Relaxed surfaces of Sc33S32As8 (C2/m)

Miller indices refer to the conventional cell with roughly a = 12.9 Å, b = 14.9 Å, c = 15.3 Å, beta = 98.1°. A slab's termination, or an adsorbate's site, needn't be the most stable one. Unless it was free, the lattice is the bulk crystal's, which may come from another functional.

A (131) slab (24 As, 96 S and 99 Sc atoms), relaxed in r2SCAN+rVV10 with the first 98 atoms held:
219
Lattice="17.3726 0 0 -8.0122 19.179 0 0 0 29.1571" pbc="T T F"
S 3.903 18.363 11.691
S 11.768 7.449 11.822
Sc 3.064 7.461 11.76
S 2.241 4.951 11.935
Sc 3.085 15.825 11.885
S -5.613 15.858 11.874
Sc 11.146 4.981 12.001
As 2.275 13.308 12.092
Sc 1.416 2.456 12.184
S 10.321 2.486 12.249
Sc 1.465 10.791 12.299
S 10.162 10.759 12.31
S -7.218 19.167 12.362
Sc 1.486 19.156 12.424
S 0.647 8.254 12.493
Sc 9.515 8.378 12.562
As 0.671 16.635 12.64
Sc -0.259 5.699 12.657
S 8.696 5.82 12.773
Sc -0.134 14.111 12.837
S 8.562 14.134 12.85
S -0.79 3.302 12.963
Sc 7.891 3.3 12.98
S -0.973 11.609 13.045
As 7.088 0.776 13.19
Sc -1.756 9.094 13.207
Sc 8.055 11.73 13.171
S 7.103 9.158 13.34
Sc -1.737 17.444 13.392
S 6.955 17.436 13.377
Sc 6.285 6.616 13.516
S -2.458 6.665 13.55
S -2.578 14.917 13.584
As 5.478 4.111 13.732
Sc 6.419 15.042 13.694
Sc -3.479 12.366 13.753
Sc 4.681 1.6 13.929
S 13.371 1.608 13.938
S 5.511 12.488 13.862
S -4.017 9.886 14.082
Sc 4.684 9.955 14.075
S -4.173 18.249 14.153
As 3.876 7.437 14.278
Sc 12.562 7.437 14.278
Sc -5.109 15.669 14.29
Sc 4.848 18.385 14.266
S 3.911 15.805 14.403
Sc 3.067 4.92 14.482
S 11.768 4.989 14.474
Sc 3.07 13.275 14.627
S 11.753 13.267 14.619
S 2.24 2.387 14.694
Sc 11.23 2.509 14.804
As 2.273 10.764 14.824
Sc -6.68 19.012 14.863
S 10.209 8.21 15.007
Sc 1.466 8.259 15.04
S 2.317 19.136 14.972
S 0.649 5.717 15.216
Sc 1.476 16.61 15.164
S 10.157 16.617 15.179
Sc 9.507 5.781 15.35
Sc -0.304 3.144 15.385
As 0.663 14.099 15.366
S 8.724 3.266 15.511
Sc -0.14 11.575 15.576
S 8.541 11.573 15.593
S 16.562 0.741 15.707
Sc 7.885 0.764 15.72
S -0.945 9.055 15.784
Sc 8.01 9.176 15.899
As -0.933 17.418 15.917
Sc -1.764 6.497 15.994
S 7.104 6.621 16.064
Sc -1.747 14.898 16.132
S 14.961 4.116 16.246
S 6.957 14.886 16.194
Sc 6.286 4.084 16.257
S -2.57 12.389 16.307
Sc 6.335 12.418 16.373
As 5.476 1.567 16.464
Sc -3.395 9.894 16.556
S 5.51 9.924 16.621
S 13.356 7.426 16.734
Sc -3.346 18.229 16.671
S 5.352 18.196 16.682
Sc 4.687 7.414 16.796
S -4.164 15.691 16.865
Sc 4.705 15.816 16.934
As 3.873 4.894 17.012
Sc -5.07 13.136 17.029
S 3.886 13.258 17.145
Sc 3.068 2.369 17.209
S 11.763 2.393 17.222
S 11.772 10.739 17.335
Sc 3.08 10.738 17.352
S -5.784 19.047 17.417
Sc 3.244 19.168 17.543
S 14.596 3.127 7.495
S 8.414 18.961 7.457
S 6.907 14.258 7.858
Sc 7.586 16.716 7.938
As 5.44 9.195 8.026
S 13.072 6.517 8.092
Sc 6.087 11.779 8.241
Sc 14.302 0.932 8.265
S 5.325 17.541 8.403
S 3.705 4.277 8.607
Sc 4.427 6.81 8.625
S 11.558 9.832 8.634
As 3.718 12.555 8.622
Sc 12.878 4.253 8.786
Sc 4.638 15.027 8.809
S 11.84 1.645 9.005
Sc 2.918 1.887 9.149
Sc 3.08 10.032 9.117
S -5.623 18.664 9.108
S 2.134 7.552 9.181
As 2.175 15.866 9.162
Sc 11.333 7.566 9.325
S 10.007 13.173 9.274
Sc 3.049 18.352 9.326
S 10.265 4.981 9.494
Sc 1.425 5.036 9.611
As 8.617 0.011 9.702
S 0.659 2.56 9.694
S 0.609 10.833 9.717
Sc 1.432 13.365 9.671
Sc 9.534 2.487 9.863
Sc 9.825 10.846 9.884
Sc -8.01 19.174 9.851
Sc -0.174 8.315 10.143
S 8.725 8.291 10.054
As 7.08 3.327 10.248
S -0.813 5.917 10.2
Sc -0.112 16.674 10.203
S 8.554 16.695 10.155
Sc 8.137 14.119 10.342
S -1.007 14.163 10.26
Sc 7.998 5.801 10.377
Sc 6.311 9.139 10.628
S 7.087 11.663 10.564
S 15.01 0.767 10.651
Sc -1.737 11.631 10.682
Sc 6.344 0.812 10.752
S -2.376 9.241 10.759
S -2.548 17.458 10.821
As 5.517 6.651 10.95
Sc 6.255 17.514 11.014
Sc 4.715 4.142 11.129
S 13.355 4.141 11.222
Sc -3.372 14.942 11.242
S 5.499 14.995 11.176
S -3.968 12.537 11.271
Sc 4.659 12.502 11.331
S 3.888 1.644 11.427
Sc 12.821 1.76 11.524
Sc -4.972 18.243 11.541
As 3.907 9.972 11.553
As 2.247 8.226 17.552
Sc -6.564 16.541 17.577
S 2.265 16.528 17.647
Sc 1.48 5.711 17.771
S 10.105 5.666 17.812
S 0.654 3.194 17.922
Sc 9.514 3.258 17.862
S 10.117 14.096 17.898
Sc 1.422 14.042 17.96
Sc -0.253 0.64 18.091
As 0.625 11.546 18.149
S 8.683 0.771 18.211
Sc 7.894 6.592 18.422
S 8.534 8.983 18.362
S 8.54 17.349 18.445
Sc -0.154 17.42 18.359
Sc -0.159 9.061 18.474
S -0.938 6.535 18.553
Sc -1.845 12.406 18.699
Sc 7.775 14.832 18.669
Sc 15.371 4.033 18.775
S 7.154 4.051 18.836
As -0.927 14.889 18.849
Sc 6.28 1.539 18.893
S 6.982 12.365 18.886
Sc 6.302 9.888 18.958
S 14.994 1.538 19.057
S -2.564 9.901 19.05
Sc 13.699 7.357 19.213
Sc -3.371 15.731 19.253
Sc 4.716 4.853 19.43
S 5.549 7.375 19.385
S 5.446 15.564 19.41
As -2.447 18.2 19.394
Sc 4.627 13.126 19.488
S -4.108 13.249 19.548
S 13.513 5.051 19.829
Sc 12.233 10.631 19.772
Sc -4.892 19.026 19.768
As 3.98 2.341 19.933
S 4.021 10.645 19.928
Sc 3.08 8.192 19.988
Sc 3.226 16.369 19.96
S 3.303 18.709 20.019
S -5.677 16.551 20.213
Sc 1.52 3.194 20.287
Sc 10.796 13.96 20.304
As 2.437 5.661 20.471
S 11.972 8.359 20.46
Sc 1.726 11.392 20.474
S 2.393 13.934 20.488
S 0.83 0.688 20.567
Sc 0.065 6.43 20.871
Sc 9.181 17.356 20.851
As 0.711 9.007 21.079
S 10.56 11.759 21.099
S 8.634 14.959 21.06
Sc 15.946 1.458 21.264
S -0.718 3.952 21.276
S 7.582 18.506 22.256
